Relaxed structures from a DFT study of the reaction N-AlMe(OiPr)* + NH3 → N-Al(NH2)(OiPr)* + CH4 (co-reactant's ligand exchange; following N-H* + AlMe2(OiPr) → N-AlMe(OiPr)* + CH4; the grafted Al is bonded to one N and two NH2 of the surface) on β-Si3N4(0001) with 6.0 NH2 and 6.0 NH per nm²

They can include metastable forms and reference structures, such as a clean host or a free molecule. Learned potentials proposed many of the starting structures, and made any amorphous part.

A slab (AlC4H57N70OSi45), relaxed in r2SCAN+rVV10 with the first 60 atoms held:
178
Lattice="13.1581 0 0 -6.5791 11.3953 0 0 0 25" pbc="T T F"
H 10.907 0.976 6
H 6.859 1.361 6
H 1.971 1.461 6
H 4.328 4.775 6
H 0.28 5.159 6
H 8.55 5.26 6
H -2.251 8.573 6
H 6.859 8.958 6
H 1.971 9.058 6
H 4.546 1.866 6.36
H -0.657 2.727 6.36
H 9.268 3.005 6.359
H -2.033 5.664 6.36
H 5.922 6.525 6.36
H 2.69 6.803 6.359
H 4.546 9.463 6.36
H -0.657 10.323 6.36
H -3.89 10.602 6.359
N 8.772 0 7.197
Si 10.487 0.212 7.197
Si 7.731 1.378 7.197
Si 1.52 2.207 7.197
N -0.203 2.392 7.197
N 4.609 2.426 7.197
N 8.752 2.779 7.197
N 2.193 3.798 7.197
Si 3.908 4.011 7.197
Si 1.152 5.177 7.197
Si 8.099 6.006 7.197
N -1.97 6.225 7.197
N 6.376 6.19 7.197
N 2.173 6.577 7.197
N -4.386 7.597 7.197
Si -2.672 7.809 7.197
Si 7.731 8.975 7.197
Si 1.52 9.804 7.197
N -0.203 9.989 7.197
N 4.609 10.023 7.197
N -4.406 10.375 7.197
N 4.386 0 8.649
N 10.985 1.02 8.649
N 1.97 1.372 8.649
N 6.782 1.406 8.649
Si 5.059 1.591 8.649
Si -1.152 2.42 8.649
Si 9.251 3.586 8.649
N -2.193 3.798 8.649
N 4.406 4.818 8.649
N 0.203 5.205 8.649
N 8.549 5.171 8.649
Si -1.52 5.39 8.649
Si 5.427 6.218 8.649
Si 2.672 7.384 8.649
N 4.386 7.597 8.649
N -2.173 8.617 8.649
N 1.97 8.969 8.649
N 6.782 9.003 8.649
Si 5.059 9.188 8.649
Si -1.152 10.017 8.649
Si -3.908 11.183 8.649
Si 10.494 0.198 10.098
Si 7.739 1.383 10.096
Si 1.505 2.209 10.104
N -0.222 2.402 10.092
N 4.618 2.411 10.1
N 8.752 2.794 10.099
N 2.193 3.798 10.125
Si 3.913 3.998 10.103
Si 1.158 5.186 10.1
Si 8.084 6.005 10.104
N -1.959 6.218 10.099
N 6.36 6.185 10.098
N 2.184 6.583 10.089
N -4.383 7.594 10.133
Si -2.663 7.805 10.1
Si 7.74 8.983 10.099
Si 1.507 9.802 10.096
N -0.217 9.993 10.101
N 4.623 10.01 10.095
N -4.396 10.384 10.096
N 2.196 11.394 10.12
N 10.986 1.013 11.545
Si -1.181 2.428 11.543
Si 2.668 7.393 11.549
N -2.173 8.622 11.549
N 1.967 8.967 11.533
N 1.948 1.378 11.556
N 6.793 1.397 11.55
Si 5.074 1.581 11.558
Si 9.228 3.596 11.569
N 4.419 4.783 11.563
N 0.212 5.21 11.554
N 8.524 5.174 11.567
Si -1.504 5.402 11.567
Si 5.414 6.197 11.561
N 4.388 7.589 11.647
N 6.799 9.001 11.553
Si 5.079 9.176 11.554
Si -1.126 10.011 11.593
Si -3.907 11.202 11.551
N 4.39 -0.001 11.656
N 10.943 3.818 11.662
N -0.195 2.446 12.921
N 6.418 6.22 12.949
N 2.176 6.5 12.921
N 4.601 10.047 12.941
N -4.393 10.304 12.921
Si 10.498 0.216 13.004
Si 7.738 1.301 12.991
Si 1.486 2.199 13.027
N 4.589 2.438 12.964
N 8.722 2.709 12.957
Si 3.895 4.006 13.026
Si 1.152 5.138 13.012
Si 8.111 6.011 13.021
N -1.988 6.3 12.955
Si -2.698 7.854 12.991
Si 7.717 8.964 13.019
Si 1.522 9.782 12.999
N -0.165 10.014 12.995
N 2.22 11.363 13.139
N 2.197 3.768 13.159
N 8.767 7.6 13.178
H 9.499 2.634 13.618
H -0.527 3.12 13.608
H 2.933 6.455 13.602
H 6.072 6.901 13.623
H 4.108 9.423 13.587
H 4.311 1.786 13.698
H -2.365 5.67 13.659
H -3.901 10.598 13.758
N 2.221 8.947 14.347
N 10.899 1.129 14.421
N 4.312 4.934 14.421
N 0.171 5.057 14.433
N 6.746 8.913 14.442
H 1.067 0.533 14.507
N 6.77 1.134 14.457
N 1.682 1.34 14.498
H 8.357 4.213 14.503
N 8.657 5.18 14.453
H 1.901 7.999 14.492
N -2.189 8.745 14.467
H 11.867 1.386 14.559
H 6.095 1.877 14.592
H 5.287 5.148 14.566
H 6.023 9.609 14.557
Al -0.954 10.443 14.642
H 2.608 0.995 14.741
H -0.402 5.849 14.683
H -3.033 8.977 14.987
O 4.252 0.116 15.14
H -1.726 8.051 15.066
H 0.666 4.689 15.234
H 2.141 9.466 15.21
H 10.498 0.757 15.271
H 7.39 1.116 15.262
H 3.867 4.626 15.274
H 8.361 5.674 15.287
H 7.224 8.708 15.307
H -2.602 5.641 15.865
H 4.834 2.624 16.033
H 3.085 2.395 16.208
H 0.309 8.754 16.157
C -0.067 9.772 16.301
N -2.007 6.265 16.407
C 4.257 0.58 16.492
C 4.061 2.09 16.59
H 0.765 10.359 16.712
H 2.202 0.04 16.87
H 5.232 0.36 16.945
H -1.307 5.686 16.856
H -0.804 9.698 17.111
H -2.582 6.644 17.152
H -3.206 10.154 17.247
C -3.388 11.231 17.287
H 4.135 2.401 17.636
H 3.192 0.141 18.336

A slab (AlC4H57N70OSi45), relaxed in r2SCAN+rVV10 with the first 60 atoms held:
178
Lattice="13.1581 0 0 -6.5791 11.3953 0 0 0 25" pbc="T T F"
H 10.907 0.976 6
H 6.859 1.361 6
H 1.971 1.461 6
H 4.328 4.775 6
H 0.28 5.159 6
H 8.55 5.26 6
H -2.251 8.573 6
H 6.859 8.958 6
H 1.971 9.058 6
H 4.546 1.866 6.36
H -0.657 2.727 6.36
H 9.268 3.005 6.359
H -2.033 5.664 6.36
H 5.922 6.525 6.36
H 2.69 6.803 6.359
H 4.546 9.463 6.36
H -0.657 10.323 6.36
H -3.89 10.602 6.359
N 8.772 0 7.197
Si 10.487 0.212 7.197
Si 7.731 1.378 7.197
Si 1.52 2.207 7.197
N -0.203 2.392 7.197
N 4.609 2.426 7.197
N 8.752 2.779 7.197
N 2.193 3.798 7.197
Si 3.908 4.011 7.197
Si 1.152 5.177 7.197
Si 8.099 6.006 7.197
N -1.97 6.225 7.197
N 6.376 6.19 7.197
N 2.173 6.577 7.197
N -4.386 7.597 7.197
Si -2.672 7.809 7.197
Si 7.731 8.975 7.197
Si 1.52 9.804 7.197
N -0.203 9.989 7.197
N 4.609 10.023 7.197
N -4.406 10.375 7.197
N 4.386 0 8.649
N 10.985 1.02 8.649
N 1.97 1.372 8.649
N 6.782 1.406 8.649
Si 5.059 1.591 8.649
Si -1.152 2.42 8.649
Si 9.251 3.586 8.649
N -2.193 3.798 8.649
N 4.406 4.818 8.649
N 0.203 5.205 8.649
N 8.549 5.171 8.649
Si -1.52 5.39 8.649
Si 5.427 6.218 8.649
Si 2.672 7.384 8.649
N 4.386 7.597 8.649
N -2.173 8.617 8.649
N 1.97 8.969 8.649
N 6.782 9.003 8.649
Si 5.059 9.188 8.649
Si -1.152 10.017 8.649
Si -3.908 11.183 8.649
Si 10.493 0.197 10.097
Si 7.739 1.383 10.095
Si 1.507 2.21 10.103
N -0.221 2.402 10.091
N 4.616 2.411 10.099
N 8.753 2.793 10.098
N 2.192 3.8 10.127
Si 3.912 3.999 10.103
Si 1.156 5.188 10.104
Si 8.084 6.006 10.102
N -1.96 6.215 10.102
N 6.36 6.186 10.097
N 2.184 6.583 10.089
N -4.381 7.595 10.131
Si -2.66 7.804 10.103
Si 7.741 8.983 10.099
Si 1.506 9.802 10.096
N -0.217 9.995 10.101
N 4.624 10.01 10.095
N -4.396 10.385 10.096
N 2.195 11.393 10.119
N 10.982 1.013 11.543
N 6.792 1.396 11.548
Si -1.186 2.426 11.535
Si 2.67 7.395 11.548
N 1.966 8.968 11.533
N 1.949 1.379 11.555
Si 5.074 1.581 11.557
Si 9.225 3.598 11.567
N 4.42 4.782 11.563
N 0.213 5.216 11.563
N 8.523 5.176 11.562
Si -1.504 5.4 11.571
Si 5.415 6.196 11.561
N 4.391 7.59 11.646
N -2.165 8.617 11.554
N 6.802 9.001 11.553
Si 5.082 9.176 11.554
Si -1.125 10.012 11.594
Si -3.908 11.202 11.552
N 10.942 3.816 11.664
N -2.189 11.394 11.657
N -0.193 2.439 12.909
N 6.419 6.212 12.949
N 2.18 6.501 12.916
N 4.604 10.05 12.94
N -4.396 10.306 12.922
Si 10.496 0.216 13.002
Si 7.736 1.303 12.989
Si 1.49 2.201 13.024
N 4.59 2.438 12.963
N 8.718 2.709 12.952
Si 3.9 4.007 13.029
Si 1.162 5.139 13.024
Si 8.111 6.011 13.021
N -2.003 6.283 12.972
Si -2.69 7.853 12.999
Si 7.72 8.961 13.019
Si 1.522 9.781 13
N -0.164 10.016 12.997
N 2.219 11.364 13.143
N 2.202 3.766 13.162
N -4.386 7.599 13.176
H 9.485 2.654 13.623
H -0.576 3.047 13.622
H -2.504 5.658 13.608
H 2.926 6.475 13.61
H 6.069 6.882 13.632
H 4.117 9.423 13.588
H 4.314 1.787 13.698
H -3.899 10.597 13.758
N 2.222 8.941 14.344
N 10.905 1.124 14.425
N 4.313 4.933 14.424
N 8.705 5.184 14.422
N 6.749 8.905 14.441
H 1.069 0.519 14.485
N 6.766 1.145 14.452
N 1.664 1.342 14.499
N 0.257 5.153 14.488
H -0.648 5.596 14.502
H 1.89 7.999 14.499
N -2.189 8.749 14.474
H 11.884 1.314 14.587
H 6.096 1.894 14.585
H 8.383 4.239 14.569
H 5.286 5.134 14.597
H 6.03 9.6 14.573
Al -0.959 10.451 14.64
H 2.591 1.012 14.758
H -3.038 8.986 14.982
O 4.247 0.126 15.137
H 0.336 4.362 15.109
H -1.733 8.066 15.099
H 2.166 9.468 15.204
H 10.476 0.753 15.263
H 7.381 1.118 15.26
H 3.824 4.669 15.267
H 8.673 5.729 15.273
H 7.21 8.649 15.301
H 4.791 2.645 16.016
H 3.05 2.393 16.226
H 0.379 8.837 16.181
C -0.029 9.842 16.303
H -0.354 6.479 16.382
C 4.255 0.593 16.488
C 4.037 2.1 16.588
N -1.286 6.747 16.687
H 0.792 10.473 16.667
H 2.214 0.015 16.887
H 5.238 0.393 16.933
H -1.762 5.89 16.943
H -0.744 9.78 17.132
H -3.168 10.15 17.251
C -3.368 11.224 17.294
H -1.175 7.296 17.531
H 4.126 2.412 17.632
H 3.217 0.134 18.343

A slab (AlC4H57N70OSi45), relaxed in r2SCAN+rVV10 with the first 60 atoms held:
178
Lattice="13.1581 0 0 -6.5791 11.3953 0 0 0 25" pbc="T T F"
H 10.907 0.976 6
H 6.859 1.361 6
H 1.971 1.461 6
H 4.328 4.775 6
H 0.28 5.159 6
H 8.55 5.26 6
H -2.251 8.573 6
H 6.859 8.958 6
H 1.971 9.058 6
H 4.546 1.866 6.36
H -0.657 2.727 6.36
H 9.268 3.005 6.359
H -2.033 5.664 6.36
H 5.922 6.525 6.36
H 2.69 6.803 6.359
H 4.546 9.463 6.36
H -0.657 10.323 6.36
H -3.89 10.602 6.359
N 8.772 0 7.197
Si 10.487 0.212 7.197
Si 7.731 1.378 7.197
Si 1.52 2.207 7.197
N -0.203 2.392 7.197
N 4.609 2.426 7.197
N 8.752 2.779 7.197
N 2.193 3.798 7.197
Si 3.908 4.011 7.197
Si 1.152 5.177 7.197
Si 8.099 6.006 7.197
N -1.97 6.225 7.197
N 6.376 6.19 7.197
N 2.173 6.577 7.197
N -4.386 7.597 7.197
Si -2.672 7.809 7.197
Si 7.731 8.975 7.197
Si 1.52 9.804 7.197
N -0.203 9.989 7.197
N 4.609 10.023 7.197
N -4.406 10.375 7.197
N 4.386 0 8.649
N 10.985 1.02 8.649
N 1.97 1.372 8.649
N 6.782 1.406 8.649
Si 5.059 1.591 8.649
Si -1.152 2.42 8.649
Si 9.251 3.586 8.649
N -2.193 3.798 8.649
N 4.406 4.818 8.649
N 0.203 5.205 8.649
N 8.549 5.171 8.649
Si -1.52 5.39 8.649
Si 5.427 6.218 8.649
Si 2.672 7.384 8.649
N 4.386 7.597 8.649
N -2.173 8.617 8.649
N 1.97 8.969 8.649
N 6.782 9.003 8.649
Si 5.059 9.188 8.649
Si -1.152 10.017 8.649
Si -3.908 11.183 8.649
Si 10.494 0.197 10.098
Si 7.739 1.384 10.094
Si 1.505 2.208 10.105
N -0.222 2.402 10.092
N 4.615 2.412 10.097
N 8.752 2.794 10.099
N 2.192 3.798 10.128
Si 3.912 3.999 10.102
Si 1.156 5.186 10.102
Si 8.086 6.006 10.104
N -1.961 6.215 10.099
N 6.361 6.186 10.096
N 2.184 6.581 10.088
N -4.381 7.595 10.135
Si -2.659 7.805 10.102
Si 7.742 8.984 10.101
Si 1.505 9.802 10.096
N -0.218 9.995 10.102
N 4.625 10.01 10.096
N -4.395 10.386 10.097
N 2.196 11.393 10.121
N 10.987 1.012 11.546
N 6.79 1.399 11.545
Si -1.182 2.428 11.541
Si 2.669 7.391 11.548
N 1.964 8.963 11.532
N 1.944 1.378 11.559
Si 5.07 1.583 11.553
Si 9.223 3.596 11.57
N 4.419 4.785 11.561
N 0.209 5.212 11.555
N 8.523 5.176 11.566
Si -1.508 5.396 11.566
Si 5.417 6.197 11.56
N 4.389 7.588 11.646
N -2.162 8.616 11.552
N 6.804 9.002 11.557
Si 5.083 9.174 11.554
Si -1.125 10.014 11.598
Si -3.909 11.202 11.556
N 4.389 0 11.66
N 10.939 3.813 11.66
N -0.199 2.449 12.921
N 6.424 6.224 12.945
N 2.176 6.499 12.921
N 4.599 10.041 12.941
N -4.389 10.304 12.927
Si 10.501 0.212 13
Si 7.736 1.291 12.984
Si 1.482 2.199 13.031
N 4.573 2.439 12.957
N 8.714 2.702 12.955
Si 3.89 4.011 13.023
Si 1.148 5.138 13.015
Si 8.116 6.013 13.025
N -1.997 6.283 12.958
Si -2.686 7.85 12.997
Si 7.724 8.963 13.024
Si 1.526 9.781 12.996
N -0.156 10.038 12.994
N 2.226 11.361 13.138
N 2.193 3.77 13.165
N -4.379 7.603 13.194
H 9.481 2.651 13.626
H -0.524 3.132 13.604
H -2.425 5.651 13.636
H 2.937 6.448 13.6
H 6.077 6.899 13.624
H 4.102 9.416 13.583
H 4.259 1.789 13.678
H -3.851 10.549 13.753
N 2.226 8.946 14.345
N 6.735 1.132 14.435
N 10.93 1.094 14.442
N 4.316 4.943 14.413
N 0.16 5.052 14.428
N 8.678 5.17 14.431
N -2.122 8.738 14.441
N 6.742 8.904 14.44
H 1.075 0.518 14.49
N 1.674 1.337 14.499
H 11.908 1.355 14.509
H 6.03 1.865 14.453
H 8.334 4.226 14.546
H 1.919 7.995 14.488
H 6.019 9.6 14.55
H 5.294 5.151 14.554
H -0.493 5.791 14.629
Al -0.876 10.635 14.633
H 2.602 0.998 14.745
H -1.361 8.21 14.861
O 4.245 0.172 15.144
H -2.857 8.778 15.142
H 7.343 1.303 15.248
H 2.145 9.466 15.207
H 10.662 0.565 15.265
H 3.874 4.64 15.269
H 0.618 4.701 15.257
H 8.589 5.704 15.285
H 7.219 8.703 15.307
H 9.541 2.3 15.952
H 4.855 2.676 16.005
H 0.327 8.841 16.145
H 3.101 2.466 16.185
C -0.05 9.858 16.286
C 4.259 0.649 16.493
C 4.076 2.162 16.571
N 8.719 2.248 16.551
H 0.781 10.438 16.706
H 8.505 3.193 16.847
H 2.204 0.13 16.892
H 5.236 0.431 16.944
H -0.796 9.79 17.087
H -3.213 10.235 17.262
C -3.384 11.313 17.3
H 8.996 1.743 17.386
H 4.155 2.489 17.611
H 3.21 0.228 18.347

A slab (AlC3H53N70OSi45), relaxed in r2SCAN+rVV10 with the first 60 atoms held:
173
Lattice="13.1581 0 0 -6.5791 11.3953 0 0 0 25" pbc="T T F"
H 10.907 0.976 6
H 6.859 1.361 6
H 1.971 1.461 6
H 4.328 4.775 6
H 0.28 5.159 6
H 8.55 5.26 6
H -2.251 8.573 6
H 6.859 8.958 6
H 1.971 9.058 6
H 4.546 1.866 6.36
H -0.657 2.727 6.36
H 9.268 3.005 6.359
H -2.033 5.664 6.36
H 5.922 6.525 6.36
H 2.69 6.803 6.359
H 4.546 9.463 6.36
H -0.657 10.323 6.36
H -3.89 10.602 6.359
N 8.772 0 7.197
Si 10.487 0.212 7.197
Si 7.731 1.378 7.197
Si 1.52 2.207 7.197
N -0.203 2.392 7.197
N 4.609 2.426 7.197
N 8.752 2.779 7.197
N 2.193 3.798 7.197
Si 3.908 4.011 7.197
Si 1.152 5.177 7.197
Si 8.099 6.006 7.197
N -1.97 6.225 7.197
N 6.376 6.19 7.197
N 2.173 6.577 7.197
N -4.386 7.597 7.197
Si -2.672 7.809 7.197
Si 7.731 8.975 7.197
Si 1.52 9.804 7.197
N -0.203 9.989 7.197
N 4.609 10.023 7.197
N -4.406 10.375 7.197
N 4.386 0 8.649
N 10.985 1.02 8.649
N 1.97 1.372 8.649
N 6.782 1.406 8.649
Si 5.059 1.591 8.649
Si -1.152 2.42 8.649
Si 9.251 3.586 8.649
N -2.193 3.798 8.649
N 4.406 4.818 8.649
N 0.203 5.205 8.649
N 8.549 5.171 8.649
Si -1.52 5.39 8.649
Si 5.427 6.218 8.649
Si 2.672 7.384 8.649
N 4.386 7.597 8.649
N -2.173 8.617 8.649
N 1.97 8.969 8.649
N 6.782 9.003 8.649
Si 5.059 9.188 8.649
Si -1.152 10.017 8.649
Si -3.908 11.183 8.649
Si 10.494 0.198 10.098
Si 7.74 1.384 10.092
Si 1.505 2.209 10.105
N -0.222 2.402 10.092
N 4.615 2.411 10.099
N 8.752 2.795 10.099
N 2.192 3.799 10.126
Si 3.911 3.999 10.103
Si 1.156 5.187 10.102
Si 8.084 6.005 10.104
N -1.96 6.216 10.1
N 6.36 6.186 10.097
N 2.184 6.582 10.089
N -4.382 7.594 10.132
Si -2.662 7.803 10.098
Si 7.741 8.984 10.1
Si 1.507 9.802 10.096
N -0.216 9.995 10.101
N 4.624 10.009 10.096
N -4.395 10.386 10.098
N 2.196 11.393 10.119
N 10.984 1.013 11.545
N 6.79 1.396 11.543
Si -1.182 2.426 11.543
Si 2.67 7.391 11.55
N -2.168 8.619 11.545
N 1.967 8.964 11.532
N 1.951 1.379 11.558
Si 5.072 1.583 11.557
Si 9.224 3.598 11.57
N 4.418 4.786 11.561
N 0.21 5.213 11.557
N 8.524 5.177 11.565
Si -1.507 5.398 11.569
Si 5.417 6.197 11.561
N 4.389 7.589 11.649
N 6.801 9 11.554
Si 5.081 9.177 11.555
Si -1.125 10.01 11.593
Si -3.909 11.202 11.556
N 10.941 3.815 11.663
N -2.188 11.394 11.669
N -0.195 2.441 12.92
N 6.421 6.216 12.948
N 2.176 6.5 12.924
N 4.603 10.051 12.94
N -4.397 10.305 12.925
Si 10.498 0.219 13.005
Si 7.738 1.299 12.977
Si 1.486 2.199 13.031
N 4.59 2.444 12.962
N 8.711 2.71 12.957
Si 3.894 4.011 13.025
Si 1.15 5.137 13.016
Si 8.114 6.01 13.027
N -1.996 6.292 12.961
Si -2.696 7.852 12.985
Si 7.717 8.963 13.023
Si 1.529 9.779 12.998
N -0.158 10.017 12.993
N 2.219 11.364 13.134
N 2.197 3.769 13.163
N -4.387 7.603 13.186
H 9.484 2.641 13.622
H -0.528 3.112 13.609
H -2.438 5.66 13.63
H 2.94 6.445 13.599
H 6.072 6.89 13.628
H 4.121 9.428 13.595
H 4.304 1.8 13.698
H -3.887 10.571 13.76
N 6.74 1.122 14.43
N 10.888 1.133 14.421
N 4.311 4.939 14.42
N 0.163 5.048 14.427
N 8.7 5.186 14.428
N -2.15 8.763 14.43
N 6.742 8.906 14.442
N 2.222 8.955 14.354
H 1.073 0.532 14.511
N 1.684 1.342 14.502
H 1.946 7.995 14.5
H 11.852 1.392 14.575
H 6.11 1.901 14.585
H 8.405 4.231 14.569
H 5.286 5.148 14.576
H -0.51 5.769 14.625
H 6.027 9.605 14.572
Al -0.927 10.583 14.603
H 2.609 1.003 14.755
H -1.427 8.22 14.897
H -2.909 8.838 15.101
O 4.255 0.156 15.179
H 7.346 1.022 15.241
H 2.138 9.495 15.206
H 10.465 0.779 15.269
H 3.851 4.647 15.27
H 0.603 4.677 15.256
H 8.65 5.721 15.284
H 7.209 8.662 15.303
H 4.769 2.676 16.042
H 0.432 9.08 16.082
N -0.001 9.992 16.093
H 3.036 2.383 16.267
C 4.283 0.619 16.53
C 4.032 2.121 16.627
H 5.281 0.45 16.956
H -0.399 10.109 17.015
H -4.312 11.388 16.959
H -3.08 10.16 17.316
C -3.307 11.228 17.355
H 4.123 2.444 17.667
H 3.284 0.147 18.401

A slab (AlC3H53N70OSi45), relaxed in r2SCAN+rVV10 with the first 60 atoms held:
173
Lattice="13.1581 0 0 -6.5791 11.3953 0 0 0 25" pbc="T T F"
H 10.907 0.976 6
H 6.859 1.361 6
H 1.971 1.461 6
H 4.328 4.775 6
H 0.28 5.159 6
H 8.55 5.26 6
H -2.251 8.573 6
H 6.859 8.958 6
H 1.971 9.058 6
H 4.546 1.866 6.36
H -0.657 2.727 6.36
H 9.268 3.005 6.359
H -2.033 5.664 6.36
H 5.922 6.525 6.36
H 2.69 6.803 6.359
H 4.546 9.463 6.36
H -0.657 10.323 6.36
H -3.89 10.602 6.359
N 8.772 0 7.197
Si 10.487 0.212 7.197
Si 7.731 1.378 7.197
Si 1.52 2.207 7.197
N -0.203 2.392 7.197
N 4.609 2.426 7.197
N 8.752 2.779 7.197
N 2.193 3.798 7.197
Si 3.908 4.011 7.197
Si 1.152 5.177 7.197
Si 8.099 6.006 7.197
N -1.97 6.225 7.197
N 6.376 6.19 7.197
N 2.173 6.577 7.197
N -4.386 7.597 7.197
Si -2.672 7.809 7.197
Si 7.731 8.975 7.197
Si 1.52 9.804 7.197
N -0.203 9.989 7.197
N 4.609 10.023 7.197
N -4.406 10.375 7.197
N 4.386 0 8.649
N 10.985 1.02 8.649
N 1.97 1.372 8.649
N 6.782 1.406 8.649
Si 5.059 1.591 8.649
Si -1.152 2.42 8.649
Si 9.251 3.586 8.649
N -2.193 3.798 8.649
N 4.406 4.818 8.649
N 0.203 5.205 8.649
N 8.549 5.171 8.649
Si -1.52 5.39 8.649
Si 5.427 6.218 8.649
Si 2.672 7.384 8.649
N 4.386 7.597 8.649
N -2.173 8.617 8.649
N 1.97 8.969 8.649
N 6.782 9.003 8.649
Si 5.059 9.188 8.649
Si -1.152 10.017 8.649
Si -3.908 11.183 8.649
Si 10.495 0.198 10.098
Si 7.74 1.384 10.093
Si 1.505 2.209 10.105
N -0.222 2.402 10.092
N 4.615 2.411 10.099
N 8.752 2.795 10.099
N 2.192 3.799 10.127
Si 3.911 3.999 10.103
Si 1.156 5.186 10.102
Si 8.084 6.005 10.104
N -1.96 6.216 10.1
N 6.36 6.186 10.097
N 2.184 6.582 10.089
N -4.382 7.594 10.132
Si -2.662 7.803 10.098
Si 7.741 8.984 10.101
Si 1.507 9.802 10.096
N -0.216 9.995 10.101
N 4.624 10.01 10.096
N -4.394 10.386 10.098
N 2.196 11.394 10.119
N 10.985 1.013 11.545
N 6.79 1.396 11.543
Si -1.183 2.426 11.543
Si 2.669 7.391 11.55
N -2.167 8.619 11.545
N 1.966 8.964 11.532
N 1.951 1.379 11.558
Si 5.072 1.583 11.556
Si 9.224 3.598 11.57
N 4.418 4.786 11.561
N 0.21 5.214 11.557
N 8.523 5.177 11.566
Si -1.507 5.398 11.569
Si 5.416 6.198 11.561
N 4.389 7.589 11.649
N 6.801 9.001 11.554
Si 5.08 9.177 11.555
Si -1.124 10.01 11.593
Si -3.909 11.202 11.556
N 4.391 -0.001 11.668
N 10.941 3.815 11.662
N -0.195 2.442 12.92
N 6.42 6.217 12.948
N 2.176 6.5 12.924
N 4.602 10.05 12.941
N -4.396 10.304 12.925
Si 10.498 0.219 13.005
Si 7.738 1.299 12.978
Si 1.486 2.199 13.03
N 4.59 2.444 12.961
N 8.712 2.71 12.957
Si 3.895 4.011 13.025
Si 1.15 5.137 13.016
Si 8.113 6.01 13.027
N -1.997 6.291 12.961
Si -2.697 7.852 12.985
Si 7.716 8.964 13.023
Si 1.528 9.779 12.998
N -0.158 10.018 12.993
N 2.219 11.363 13.134
N 2.197 3.77 13.163
N -4.387 7.603 13.187
H 9.485 2.64 13.621
H -0.527 3.115 13.608
H -2.44 5.66 13.63
H 2.94 6.447 13.599
H 6.072 6.891 13.628
H 4.118 9.427 13.595
H 4.306 1.8 13.699
H -3.886 10.571 13.76
N 6.741 1.122 14.431
N 10.89 1.134 14.42
N 4.312 4.937 14.421
N 0.163 5.047 14.427
N 8.699 5.185 14.428
N -2.148 8.763 14.43
N 6.742 8.907 14.442
N 2.221 8.955 14.354
H 1.071 0.532 14.51
N 1.683 1.342 14.501
H 1.942 7.995 14.499
H 11.854 1.395 14.569
H 6.111 1.902 14.586
H 8.405 4.228 14.562
H 5.287 5.147 14.576
H -0.512 5.767 14.623
H 6.026 9.606 14.571
Al -0.928 10.58 14.604
H 2.608 1.003 14.753
H -1.428 8.214 14.897
H -2.908 8.839 15.102
O 4.254 0.155 15.178
H 7.347 1.021 15.242
H 2.133 9.496 15.206
H 10.472 0.778 15.269
H 3.852 4.644 15.271
H 0.603 4.678 15.257
H 8.647 5.715 15.286
H 7.208 8.664 15.303
H 4.763 2.668 16.062
H 0.428 9.077 16.089
N -0.003 9.991 16.095
H 3.027 2.374 16.277
C 4.274 0.608 16.532
C 4.022 2.109 16.638
H -4.323 11.369 16.941
H 5.271 0.437 16.962
H -0.404 10.111 17.015
H -3.089 10.143 17.3
C -3.32 11.21 17.344
H 4.108 2.424 17.682
H 3.261 0.122 18.393
